Relaxed crystal structures

CsCl2 (I4/mmm), relaxed in r2SCAN+rVV10:
{"group": "I4/mmm", "cell": {"a": 4.676, "c": 20.34}, "sites": [["Cs", "4e", 0, 0, 0.1449], ["Cl", "4e", 0, 0, 0.3125], ["Cl", "4e", 0, 0, 0.4461]]}

Cs2InCl5 (Cmcm), relaxed in r2SCAN+rVV10:
{"group": "Cmcm", "cell": {"a": 10.488, "b": 14.239, "c": 7.337}, "sites": [["Cs", "8g", 0.2381, 0.8654, 0.25], ["In", "4c", 0, 0.1361, 0.25], ["Cl", "4a", 0, 0, 0], ["Cl", "8f", 0, 0.2554, 0.0052], ["Cl", "8g", 0.2346, 0.1169, 0.25]]}

Cs2InBr5 (Cmcm), relaxed in r2SCAN+rVV10:
{"group": "Cmcm", "cell": {"a": 10.961, "b": 14.858, "c": 7.741}, "sites": [["Cs", "8g", 0.2339, 0.8663, 0.25], ["In", "4c", 0, 0.1403, 0.25], ["Br", "4a", 0, 0, 0], ["Br", "8f", 0, 0.2609, 0.0029], ["Br", "8g", 0.2385, 0.1188, 0.25]]}

Cs2ScBr5 (Cmcm), relaxed in r2SCAN+rVV10:
{"group": "Cmcm", "cell": {"a": 11.033, "b": 14.772, "c": 7.615}, "sites": [["Cs", "8g", 0.2378, 0.8656, 0.25], ["Sc", "4c", 0, 0.1355, 0.25], ["Br", "4a", 0, 0, 0], ["Br", "8f", 0, 0.2562, 0.0066], ["Br", "8g", 0.2373, 0.1176, 0.25]]}

Cs2InCl5 (Pnma), relaxed in r2SCAN+rVV10:
{"group": "Pnma", "cell": {"a": 9.165, "b": 7.306, "c": 14.872}, "sites": [["Cs", "4c", 0.9722, 0.25, 0.7937], ["Cs", "4c", 0.6703, 0.25, 0.0802], ["In", "4c", 0.1831, 0.25, 0.0689], ["Cl", "4a", 0, 0, 0], ["Cl", "8d", 0.3372, -0.0036, 0.1235], ["Cl", "4c", 0.3, 0.25, 0.9176], ["Cl", "4c", 0.0196, 0.25, 0.1995]]}

Cs2InCl5 (P4/mmm), relaxed in r2SCAN+rVV10:
{"group": "P4/mmm", "cell": {"a": 7.305, "c": 5.16}, "sites": [["Cs", "2e", 0, 0.5, 0.5], ["In", "1a", 0, 0, 0], ["Cl", "1b", 0, 0, 0.5], ["Cl", "4j", 0.2409, 0.2409, 0]]}
